Relaxed surfaces of Nb19Ge5 (Pmmm)

Miller indices refer to the conventional cell with roughly a = 5.2 Å, b = 5.2 Å, c = 15.5 Å. A slab's termination, or an adsorbate's site, needn't be the most stable one. Unless it was free, the lattice is the bulk crystal's, which may come from another functional.

A (001) slab (10 Ge and 38 Nb atoms), relaxed in r2SCAN with the first 18 atoms held:
48
Lattice="5.1883 0 0 0 10.3158 0 0 0 30.2454" pbc="T T F"
Nb 0 2.579 12.522
Nb 0 7.737 12.522
Ge 0 0 13.796
Nb 2.594 1.265 13.795
Nb 2.594 3.893 13.795
Ge 0 5.158 13.796
Nb 2.594 6.423 13.795
Nb 2.594 9.05 13.795
Nb 0 2.579 15.106
Nb 0 7.737 15.106
Nb 1.277 0 16.363
Nb 3.911 0 16.363
Ge 2.594 2.579 16.369
Nb 1.277 5.158 16.363
Nb 3.911 5.158 16.363
Ge 2.594 7.737 16.369
Nb 0 2.579 17.684
Nb 0 7.737 17.684
Nb 0 7.737 7.54
Ge 0 5.194 8.69
Ge 0 10.279 8.69
Nb 2.594 1.338 8.815
Nb 2.594 3.819 8.815
Nb 2.594 6.491 8.789
Nb 2.594 8.982 8.789
Nb 0 2.579 9.762
Nb 0 7.737 9.968
Nb 1.299 0.032 11.249
Nb 3.889 0.032 11.249
Nb 1.299 5.125 11.249
Nb 3.889 5.125 11.249
Ge 2.594 2.579 11.295
Ge 2.594 7.737 11.303
Nb 2.594 1.251 18.971
Nb 2.594 3.907 18.971
Nb 0 5.203 18.952
Nb 2.594 6.46 18.985
Nb 2.594 9.014 18.985
Nb 0 10.271 18.952
Nb 0 2.579 20.271
Nb 0 7.737 20.531
Nb 1.259 0.029 21.506
Nb 3.929 0.029 21.506
Ge 2.594 2.579 21.526
Nb 1.259 5.129 21.506
Nb 3.929 5.129 21.506
Ge 2.594 7.737 21.531
Nb 0 2.579 22.747

A (001) slab (5 Ge and 19 Nb atoms), relaxed in r2SCAN with the first 8 atoms held:
24
Lattice="5.1579 0 0 0 5.1883 0 0 0 28.936" pbc="T T F"
Ge 0 0 12.487
Nb 1.265 2.594 12.486
Nb 3.893 2.594 12.486
Nb 2.579 0 13.796
Nb 0 1.277 15.053
Ge 2.579 2.594 15.06
Nb 0 3.911 15.053
Nb 2.579 0 16.375
Ge 0 0 7.462
Nb 1.349 2.594 7.536
Nb 3.808 2.594 7.536
Nb 2.579 0 8.455
Nb 0 1.293 9.955
Ge 2.579 2.594 10.013
Nb 0 3.895 9.955
Nb 2.579 0 11.218
Nb 0 0 17.649
Nb 1.277 2.594 17.693
Nb 3.881 2.594 17.693
Nb 2.579 0 18.999
Nb 0 1.25 20.241
Nb 0 3.938 20.241
Ge 2.579 2.594 20.288
Nb 2.579 0 21.461

A (116) slab (25 Ge and 95 Nb atoms), relaxed in r2SCAN:
120
Lattice="7.3159 0 0 -0.129 26.8489 0 0 0 24.3307" pbc="T T F"
Nb 2.543 5.252 7.618
Nb 4.734 9.722 7.579
Nb 4.727 0.801 7.685
Nb 2.623 14.264 7.68
Nb 4.672 18.702 7.718
Nb 2.563 23.159 7.715
Nb -0.015 8.841 7.815
Nb 5.514 6.567 7.921
Nb 1.963 1.924 7.997
Nb 1.857 10.949 7.993
Nb 5.351 15.362 8.013
Nb 1.927 19.834 8.037
Nb 5.307 24.304 8.03
Ge 7.285 4.343 8.056
Ge -0.015 13.338 8.087
Ge -0.011 17.806 8.13
Ge -0.078 22.258 8.149
Ge -0.088 26.682 8.097
Nb 4.463 3.638 8.482
Nb 2.89 8.244 8.53
Nb 4.434 12.694 8.535
Nb 2.861 17.144 8.582
Nb 4.37 21.596 8.601
Nb 2.803 26.06 8.581
Nb 0.933 6.697 9.426
Nb 6.386 2.137 9.508
Nb 6.392 11.148 9.484
Nb 0.952 15.599 9.532
Nb 0.887 24.52 9.535
Nb 6.309 20.066 9.562
Nb 1.857 3.616 9.991
Nb 3.711 5.932 9.982
Nb 5.547 8.164 9.971
Nb 1.868 12.591 9.984
Nb 5.427 17.056 10.015
Nb 1.798 21.506 10.042
Nb 5.371 25.993 10.027
Ge 3.705 10.387 10.115
Ge 3.698 1.408 10.157
Ge 3.633 14.861 10.168
Ge 3.636 19.328 10.199
Ge 3.568 23.791 10.178
Nb 0.959 9.691 10.504
Nb 0.973 0.698 10.584
Nb 6.429 5.183 10.606
Nb 6.362 14.168 10.583
Nb 0.914 18.638 10.616
Nb 6.29 23.106 10.611
Nb 4.614 3.666 11.58
Nb 2.769 8.149 11.609
Nb 4.617 12.591 11.591
Nb 2.695 17.072 11.627
Nb 4.537 21.548 11.654
Nb 2.658 26.009 11.659
Nb 1.846 5.199 12.096
Ge 0.039 7.418 12.137
Nb 5.564 9.637 12.143
Ge 0.019 11.873 12.14
Nb 5.556 0.658 12.235
Nb 0.043 2.928 12.165
Nb 1.765 14.115 12.152
Ge -0.022 16.353 12.165
Nb 5.508 18.59 12.179
Ge -0.062 20.833 12.191
Nb 1.709 23.068 12.188
Ge -0.082 25.287 12.194
Nb 4.615 6.696 12.672
Nb 2.736 11.157 12.677
Nb 4.578 15.633 12.704
Nb 2.656 20.114 12.74
Nb 4.504 24.556 12.722
Nb 2.788 2.19 12.75
Nb 0.973 0.673 13.724
Nb 6.429 5.158 13.747
Nb 0.982 9.599 13.719
Nb 6.359 14.067 13.715
Nb 0.911 18.538 13.747
Nb 6.314 23.014 13.826
Ge 3.637 13.378 14.131
Ge 3.703 4.448 14.174
Ge 3.705 8.914 14.152
Ge 3.639 17.844 14.162
Ge 3.568 22.318 14.216
Nb 5.545 2.24 14.34
Nb 1.902 6.712 14.304
Nb 5.474 11.199 14.289
Nb 1.846 15.649 14.316
Nb 5.404 20.114 14.347
Nb 3.562 26.774 14.348
Nb 1.726 24.541 14.36
Nb 1.016 3.719 14.822
Nb 6.386 8.185 14.796
Nb 0.964 12.639 14.769
Nb 6.321 17.106 14.799
Nb 0.881 21.557 14.847
Nb 6.34 26.008 14.905
Nb 2.903 11.109 15.73
Nb 4.412 15.562 15.748
Nb 2.939 2.218 15.849
Nb 4.47 6.645 15.75
Nb 2.839 20.011 15.795
Nb 4.383 24.461 15.801
Ge 0.045 6.023 16.233
Ge 0.035 10.448 16.181
Ge -0.032 14.899 16.2
Ge -0.028 19.367 16.244
Ge 0.117 1.514 16.274
Nb 5.439 3.932 16.334
Nb 1.966 8.401 16.301
Nb 5.346 12.871 16.294
Nb 1.922 17.343 16.317
Nb 5.415 21.756 16.338
Nb 1.759 26.138 16.409
Nb -0.028 23.864 16.515
Nb 2.675 5.055 16.646
Nb 4.71 9.546 16.615
Nb 2.601 14.003 16.613
Nb 4.859 0.604 16.712
Nb 4.65 18.441 16.651
Nb 2.539 22.983 16.751

A (102) slab (15 Ge and 57 Nb atoms), relaxed in r2SCAN with the first 26 atoms held:
72
Lattice="5.1883 0 0 0 18.5901 0 0 0 27.3321" pbc="T T F"
Nb 2.594 17.882 11.36
Ge 2.594 2.14 11.681
Nb 2.594 4.988 12.002
Nb 0 3.2 12.388
Nb 1.277 7.826 12.374
Nb 3.911 7.826 12.374
Nb 0 12.513 12.4
Ge 0 17.179 12.412
Nb 2.594 10.71 12.767
Ge 2.594 13.607 13.13
Nb 2.594 16.478 13.465
Nb 1.304 0.709 13.826
Nb 3.884 0.709 13.826
Nb 0 5.349 13.822
Nb 0 10.004 13.826
Nb 0 14.658 13.831
Nb 2.594 3.53 14.187
Ge 2.594 6.4 14.523
Nb 2.594 9.297 14.886
Ge 0 2.829 15.241
Nb 0 7.494 15.252
Nb 1.277 12.181 15.279
Nb 3.911 12.181 15.279
Nb 0 16.807 15.265
Nb 2.594 15.02 15.651
Ge 2.594 17.868 15.972
Ge 2.594 5.19 7.615
Nb 2.594 8.024 7.861
Nb 0 5.866 8.181
Nb 1.361 10.638 8.247
Nb 3.827 10.638 8.247
Nb 0 15.334 8.285
Ge 0 1.423 8.419
Nb 2.594 13.747 8.442
Ge 2.594 16.491 8.937
Nb 2.594 0.856 9.129
Nb 0 12.909 9.395
Nb 1.299 3.579 9.524
Nb 3.89 3.579 9.524
Nb 0 8.157 9.482
Nb 0 17.494 9.556
Nb 2.594 6.529 9.927
Ge 2.594 9.292 10.349
Nb 2.594 12.189 10.553
Nb 0 10.39 10.927
Ge 0 5.703 10.956
Nb 1.296 15.026 10.986
Nb 3.892 15.026 10.986
Nb 0 1.01 11.056
Nb 2.594 2.086 16.378
Nb 0 0.393 16.616
Nb 1.3 4.965 16.674
Nb 3.889 4.965 16.674
Nb 0 9.62 16.741
Ge 0 14.301 16.65
Nb 2.594 7.796 17.094
Ge 2.594 10.754 17.305
Nb 2.594 13.566 17.951
Nb 1.273 16.433 18.025
Nb 3.915 16.433 18.025
Nb 0 2.488 18.127
Nb 0 7.07 18.244
Nb 0 11.89 18.189
Nb 2.594 0.536 18.561
Ge 2.594 3.521 18.741
Nb 2.594 6.25 19.222
Ge 0 18.541 19.264
Nb 0 4.665 19.378
Nb 1.36 9.326 19.381
Nb 3.828 9.326 19.381
Nb 0 14.086 19.369
Nb 2.594 11.791 19.791

A (112) slab (20 Ge and 76 Nb atoms), relaxed in r2SCAN with the first 36 atoms held:
96
Lattice="7.3159 0 0 -0.043 17.1084 0 0 0 27.4805" pbc="T T F"
Nb 4.627 1.957 11.241
Nb 2.774 10.435 11.239
Nb 6.411 7.33 11.797
Nb 0.906 15.961 11.799
Ge 0.043 1.558 12.082
Nb 1.861 5.796 12.064
Ge 0.022 10.056 12.055
Nb 5.498 14.37 12.073
Nb 6.434 4.255 12.341
Nb 0.942 12.812 12.335
Nb 2.775 1.161 12.925
Nb 4.585 9.665 12.867
Ge 3.701 3.862 13.172
Nb 1.861 8.131 13.168
Nb 3.679 12.416 13.172
Nb 5.498 16.701 13.176
Nb 4.627 6.563 13.419
Nb 2.774 15.167 13.477
Nb 0.968 3.469 14.003
Nb 6.417 12.02 14.009
Nb 5.541 1.927 14.28
Ge 0.043 6.165 14.262
Nb 1.861 10.462 14.271
Ge 0.022 14.776 14.289
Nb 0.991 0.393 14.547
Nb 6.453 8.871 14.545
Nb 2.775 5.766 15.103
Nb 4.585 14.397 15.105
Nb 5.541 4.232 15.37
Ge 3.701 8.491 15.362
Nb 1.861 12.806 15.38
Ge 3.679 17.102 15.389
Nb 2.798 2.691 15.647
Nb 4.621 11.248 15.642
Nb 0.949 8.101 16.173
Nb 6.411 16.705 16.231
Nb 6.566 15.222 7.494
Nb 0.613 6.575 7.59
Nb 1.656 13.371 7.833
Ge 7.305 0.712 7.906
Nb 5.705 4.795 7.895
Ge 0.039 9.27 7.882
Nb 6.288 12.216 8.013
Nb 1.08 3.723 8.062
Nb 4.509 0.356 8.512
Nb 2.86 8.986 8.583
Nb 1.833 15.858 8.786
Ge 3.699 3.059 8.891
Nb 5.532 7.227 8.856
Ge 3.666 11.664 8.858
Nb 2.651 5.894 9.023
Nb 4.604 14.488 8.952
Nb 0.895 11.27 9.512
Nb 6.516 2.748 9.555
Nb 5.438 9.645 9.841
Nb 1.892 1.099 9.876
Nb -0.027 14.05 9.909
Ge 0.035 5.408 10.003
Nb 1.01 8.062 10.139
Nb 6.301 16.775 10.23
Nb 4.6 5.051 10.634
Nb 2.766 13.613 10.664
Nb 1.834 3.482 10.936
Nb 5.53 12.027 10.939
Ge 3.686 7.719 11.011
Ge 3.64 16.333 11.022
Ge 0.07 2.308 16.411
Nb 5.516 6.575 16.48
Nb 0.047 10.806 16.528
Nb 1.902 15.142 16.524
Nb 0.978 4.982 16.785
Nb 6.43 13.562 16.802
Nb 4.72 1.948 17.305
Nb 2.758 10.46 17.347
Ge 3.718 4.618 17.447
Ge 3.677 13.16 17.462
Nb 1.831 0.423 17.595
Nb 5.505 8.927 17.702
Nb 2.859 7.312 17.883
Nb 4.535 15.861 17.92
Nb 6.354 4.136 18.406
Nb 1.033 12.76 18.402
Ge 0.062 6.932 18.543
Nb 1.898 2.808 18.605
Nb 5.462 11.345 18.622
Ge 0.032 15.529 18.566
Nb 6.587 1.075 18.862
Nb 0.854 9.549 19.034
Nb 4.793 6.282 19.379
Nb 2.63 14.846 19.402
Nb 5.364 13.783 19.531
Ge 3.742 0.76 19.556
Nb 2.084 5.222 19.577
Nb 3.48 9.238 19.696
Nb 4.311 3.461 19.867
Nb 3.014 12.027 19.907

A (012) slab (15 Ge and 57 Nb atoms), relaxed in r2SCAN with the first 26 atoms held:
72
Lattice="5.1579 0 0 0 18.624 0 0 0 27.3357" pbc="T T F"
Ge 0 15.868 11.329
Nb 0 13.025 11.698
Ge 2.579 0.806 12.063
Nb 2.579 5.455 12.068
Nb 1.273 10.118 12.063
Nb 3.885 10.118 12.063
Nb 2.579 14.781 12.059
Nb 0 7.21 12.428
Ge 0 4.367 12.798
Nb 0 1.524 13.134
Nb 2.579 3.309 13.507
Ge 2.579 7.949 13.518
Nb 2.579 12.639 13.495
Nb 1.265 17.314 13.483
Nb 3.893 17.314 13.483
Nb 0 14.448 13.82
Nb 0 11.563 14.217
Nb 0 8.678 14.615
Nb 2.579 1.193 14.928
Nb 2.579 10.486 14.94
Ge 2.579 15.177 14.917
Nb 1.265 5.812 14.952
Nb 3.893 5.812 14.952
Nb 0 2.978 15.3
Ge 0 0.135 15.637
Nb 0 15.916 16.007
Nb 0 9.868 7.486
Nb 1.222 7.161 7.886
Nb 3.936 7.161 7.886
Nb 2.579 2.693 7.963
Nb 2.579 12.042 7.956
Ge 2.579 16.527 8.045
Nb 0 4.295 8.169
Ge 0 1.525 8.541
Nb 0 17.121 8.755
Nb 2.579 9.798 9.025
Nb 2.579 0.46 9.175
Ge 2.579 5.06 9.289
Nb 1.305 14.423 9.275
Nb 3.853 14.423 9.275
Nb 0 11.551 9.385
Nb 0 8.659 9.948
Nb 0 5.713 10.319
Nb 1.283 2.934 10.643
Nb 3.875 2.934 10.643
Nb 2.579 7.572 10.583
Ge 2.579 12.249 10.664
Nb 2.579 17.003 10.687
Nb 0 0.06 10.924
Nb 2.579 17.596 16.268
Ge 2.579 3.708 16.368
Nb 2.579 8.348 16.402
Nb 1.273 13.03 16.385
Nb 3.885 13.03 16.385
Nb 0 10.15 16.768
Ge 0 7.282 16.997
Nb 0 4.537 17.449
Ge 2.579 10.89 17.732
Nb 1.296 1.557 17.807
Nb 3.862 1.557 17.807
Nb 2.579 15.475 17.823
Nb 2.579 6.16 17.902
Nb 0 17.441 18.2
Nb 0 14.498 18.637
Nb 0 11.778 18.834
Ge 2.579 18.01 18.916
Nb 1.214 8.735 19.045
Nb 3.943 8.735 19.045
Nb 2.579 3.816 19.144
Nb 2.579 13.215 19.179
Nb 0 6.065 19.455
Ge 0 3.121 19.721

A (110) slab (15 Ge and 57 Nb atoms), relaxed in r2SCAN with the first 24 atoms held:
72
Lattice="7.3159 0 0 0 15.4654 0 0 0 24.8531" pbc="T T F"
Nb 3.679 0 11.048
Ge 0.022 2.611 11.048
Ge 3.679 5.184 11.048
Ge 0.022 7.733 11.048
Ge 3.679 10.281 11.048
Ge 0.022 12.854 11.048
Nb 4.585 2.618 11.948
Nb 4.585 12.848 11.948
Nb 6.417 0 11.974
Nb 6.411 5.185 11.979
Nb 4.604 7.733 11.967
Nb 6.411 10.28 11.979
Nb 1.861 1.296 12.877
Nb 1.861 3.875 12.877
Nb 1.861 6.458 12.877
Nb 1.861 9.007 12.877
Nb 1.861 11.591 12.877
Nb 1.861 14.169 12.877
Nb 4.621 0 13.78
Nb 6.453 2.618 13.805
Nb 4.627 5.185 13.774
Nb 6.434 7.733 13.786
Nb 4.627 10.28 13.774
Nb 6.453 12.848 13.805
Nb 0.17 0 7.469
Ge 3.542 2.599 7.668
Ge 0.182 5.151 7.697
Ge 3.531 7.733 7.696
Ge 0.182 10.315 7.697
Ge 3.542 12.867 7.668
Nb 2.87 0 8.173
Nb 0.836 2.55 8.287
Nb 2.895 5.177 8.291
Nb 0.805 7.733 8.274
Nb 2.895 10.288 8.291
Nb 0.836 12.915 8.287
Nb 5.502 1.293 9.211
Nb 5.498 3.884 9.212
Nb 5.522 6.439 9.212
Nb 5.522 9.026 9.212
Nb 5.498 11.581 9.212
Nb 5.502 14.172 9.211
Nb 0.969 0 10.098
Nb 2.671 2.639 10.205
Nb 1.045 5.179 10.215
Nb 2.66 7.733 10.205
Nb 1.045 10.286 10.215
Nb 2.671 12.827 10.205
Ge 3.684 2.595 14.644
Ge 0.071 5.185 14.635
Ge 3.702 7.733 14.62
Ge 0.071 10.28 14.635
Ge 3.684 12.87 14.644
Nb 0.068 0 14.767
Nb 2.823 0 15.743
Nb 1.043 2.682 15.747
Nb 2.746 5.25 15.75
Nb 2.746 10.215 15.75
Nb 1.043 12.784 15.747
Nb 1.026 7.733 15.766
Nb 5.544 3.897 16.335
Nb 5.544 11.569 16.335
Nb 5.502 1.322 16.418
Nb 5.543 6.459 16.363
Nb 5.543 9.006 16.363
Nb 5.502 14.143 16.418
Nb 0.916 0 17.312
Nb 3.061 2.513 17.293
Nb 0.73 5.068 17.266
Nb 3.058 7.733 17.264
Nb 0.73 10.397 17.266
Nb 3.061 12.953 17.293

A (103) slab (15 Ge and 57 Nb atoms), relaxed in r2SCAN with the first 24 atoms held:
72
Lattice="5.1883 0 0 0 21.8772 0 0 0 24.8694" pbc="T T F"
Ge 0 3.62 11.039
Ge 2.594 7.263 11.036
Nb 0 10.933 11.06
Ge 2.594 14.603 11.084
Ge 0 18.246 11.081
Ge 2.594 21.871 11.06
Nb 2.594 2.724 11.933
Nb 0 0.895 11.962
Nb 0 8.192 11.966
Nb 2.594 10.032 11.96
Nb 0 15.496 11.978
Nb 2.594 17.352 11.976
Nb 1.277 5.434 12.855
Nb 3.911 5.434 12.855
Nb 1.277 12.783 12.911
Nb 3.911 12.783 12.911
Nb 1.304 20.047 12.883
Nb 3.884 20.047 12.883
Nb 2.594 0.866 13.79
Nb 0 2.721 13.789
Nb 2.594 8.185 13.806
Nb 0 10.025 13.8
Nb 2.594 15.493 13.833
Nb 0 17.322 13.805
Nb 0 14.522 7.565
Ge 2.594 3.793 7.699
Ge 0 7.113 7.679
Ge 2.594 11.059 7.661
Ge 2.594 18.357 7.703
Ge 0 21.709 7.71
Nb 0 11.744 8.215
Nb 0 4.433 8.285
Nb 2.594 6.5 8.258
Nb 2.594 13.756 8.304
Nb 0 18.982 8.284
Nb 2.594 21.08 8.305
Nb 1.3 1.815 9.211
Nb 3.888 1.815 9.211
Nb 1.296 9.079 9.198
Nb 3.893 9.079 9.198
Nb 1.269 16.428 9.28
Nb 3.919 16.428 9.28
Nb 0 13.622 10.118
Nb 2.594 4.643 10.213
Nb 0 6.276 10.204
Nb 2.594 11.936 10.23
Nb 2.594 19.236 10.205
Nb 0 20.86 10.217
Ge 2.594 3.612 14.621
Ge 2.594 10.98 14.646
Ge 2.594 18.239 14.637
Ge 0 21.843 14.628
Nb 0 7.227 14.716
Ge 0 14.587 14.663
Nb 2.594 6.268 15.742
Nb 0 11.928 15.723
Nb 0 19.2 15.745
Nb 2.594 20.874 15.745
Nb 0 4.49 15.767
Nb 2.594 13.619 15.811
Nb 1.297 1.773 16.362
Nb 3.891 1.773 16.362
Nb 1.303 9.152 16.388
Nb 3.885 9.152 16.388
Nb 1.295 16.404 16.367
Nb 3.893 16.404 16.367
Nb 2.594 4.285 17.262
Nb 0 6.483 17.28
Nb 2.594 11.574 17.271
Nb 0 13.899 17.291
Nb 2.594 18.892 17.263
Nb 0 21.18 17.262

A (013) slab (15 Ge and 57 Nb atoms), relaxed in r2SCAN with the first 24 atoms held:
72
Lattice="5.1579 0 0 0 21.9418 0 0 0 24.8748" pbc="T T F"
Ge 2.579 14.722 11.047
Ge 2.579 0.07 11.071
Ge 0 3.707 11.091
Ge 2.579 7.361 11.095
Nb 0 11.041 11.071
Ge 0 18.376 11.05
Nb 0 0.985 11.98
Nb 2.579 2.809 11.995
Nb 0 8.29 12.027
Nb 2.579 10.128 11.99
Nb 0 15.661 11.971
Nb 2.579 17.453 11.979
Nb 1.265 5.546 12.921
Nb 3.893 5.546 12.921
Nb 1.273 12.882 12.899
Nb 3.885 12.882 12.899
Nb 1.265 20.217 12.878
Nb 3.893 20.217 12.878
Nb 2.579 1.012 13.803
Nb 0 2.836 13.818
Nb 2.579 8.31 13.82
Nb 0 10.102 13.828
Nb 2.579 15.635 13.808
Nb 0 17.473 13.771
Nb 0 7.201 7.554
Ge 2.579 3.832 7.698
Ge 2.579 11.171 7.702
Ge 0 14.556 7.676
Ge 2.579 18.517 7.711
Ge 0 21.875 7.707
Nb 0 11.859 8.226
Nb 0 4.489 8.295
Nb 2.579 6.533 8.317
Nb 2.579 13.883 8.281
Nb 0 19.148 8.308
Nb 2.579 21.227 8.301
Nb 1.296 1.875 9.232
Nb 3.862 1.875 9.232
Nb 1.284 16.541 9.189
Nb 3.874 16.541 9.189
Nb 1.273 9.193 9.26
Nb 3.885 9.193 9.26
Nb 2.579 4.72 10.236
Nb 0 6.375 10.151
Nb 2.579 12.057 10.235
Nb 0 13.706 10.196
Nb 2.579 19.37 10.23
Nb 0 21.002 10.217
Ge 0 0.081 14.643
Ge 2.579 18.416 14.639
Ge 2.579 3.754 14.658
Ge 0 7.358 14.676
Ge 2.579 11.053 14.675
Nb 0 14.708 14.738
Nb 0 19.357 15.748
Nb 0 4.72 15.775
Nb 2.579 6.403 15.791
Nb 0 11.94 15.781
Nb 2.579 13.73 15.816
Nb 2.579 21.069 15.78
Nb 1.287 1.912 16.381
Nb 3.871 1.912 16.381
Nb 1.284 9.188 16.405
Nb 3.874 9.188 16.405
Nb 1.295 16.618 16.403
Nb 3.862 16.618 16.403
Nb 2.579 4.398 17.294
Nb 0 6.705 17.303
Nb 2.579 11.736 17.305
Nb 0 13.937 17.313
Nb 2.579 19.032 17.275
Nb 0 21.357 17.273

A (111) slab (15 Ge and 57 Nb atoms), relaxed in r2SCAN with the first 28 atoms held:
72
Lattice="7.3159 0 0 3.6364 15.8921 0 0 0 25.1606" pbc="T T F"
Nb 0.949 0.656 10.649
Nb 4.627 8.535 10.629
Nb 9.177 12.526 10.651
Ge 3.701 5.841 10.95
Nb 9.177 15.049 11.248
Nb 2.775 3.148 11.27
Nb 6.453 11.026 11.251
Ge 7.359 8.321 11.536
Nb 5.541 1.666 11.842
Nb 8.284 5.63 11.844
Nb 4.621 13.579 11.828
Ge 3.701 10.825 12.128
Nb 5.541 4.18 12.436
Nb 2.775 8.106 12.443
Nb 2.817 0.229 12.456
Nb 7.359 13.366 12.73
Nb 0.991 2.735 13.016
Nb 5.541 6.661 13.023
Nb 8.265 10.612 13.003
Ge 0.065 0.015 13.331
Nb 2.798 5.211 13.615
Nb 5.541 9.174 13.617
Nb 10.096 13.153 13.631
Ge 3.722 2.519 13.923
Nb 8.307 7.693 14.189
Nb 5.541 11.684 14.211
Nb 8.265 15.706 14.208
Ge 7.38 4.999 14.509
Ge 7.241 6.648 7.661
Nb 6.748 3.982 7.865
Nb 9.781 11.591 7.886
Nb 5.383 15.798 8.03
Ge 3.806 9.164 8.132
Nb 4.515 6.55 8.347
Nb 8.404 14.419 8.392
Nb 1.882 2.455 8.485
Ge 7.28 11.707 8.721
Nb 6.535 8.967 8.806
Nb 6.417 1.182 8.89
Nb 1.827 4.959 8.966
Nb 3.546 14.143 8.991
Nb 1.88 7.495 9.435
Nb 4.56 11.453 9.434
Nb 4.734 3.638 9.454
Ge 3.737 0.844 9.833
Nb 6.44 14.048 10.013
Nb 6.358 5.999 10.112
Nb 9.182 9.994 10.083
Ge 7.378 3.337 10.449
Nb 6.389 2.362 14.834
Nb 2.83 10.19 14.834
Nb 5.482 14.203 14.77
Ge 3.705 7.502 14.991
Nb 1.9 0.854 15.366
Nb 8.281 12.683 15.444
Nb 4.683 4.811 15.509
Ge 7.341 9.992 15.635
Nb 1.866 3.381 15.939
Nb 6.352 7.2 16.012
Nb 10.139 15.284 16.027
Nb 1.894 5.915 16.435
Nb 4.536 1.78 16.535
Nb 3.843 12.594 16.478
Nb 4.651 9.613 16.606
Ge 7.408 14.973 16.727
Nb 6.709 4.276 17.034
Nb 9.231 8.396 16.977
Nb 6.296 12.335 17.049
Ge 7.307 1.666 17.331
Nb 9.333 10.949 17.433
Nb 4.356 6.848 17.527
Nb 4.918 15.131 17.576
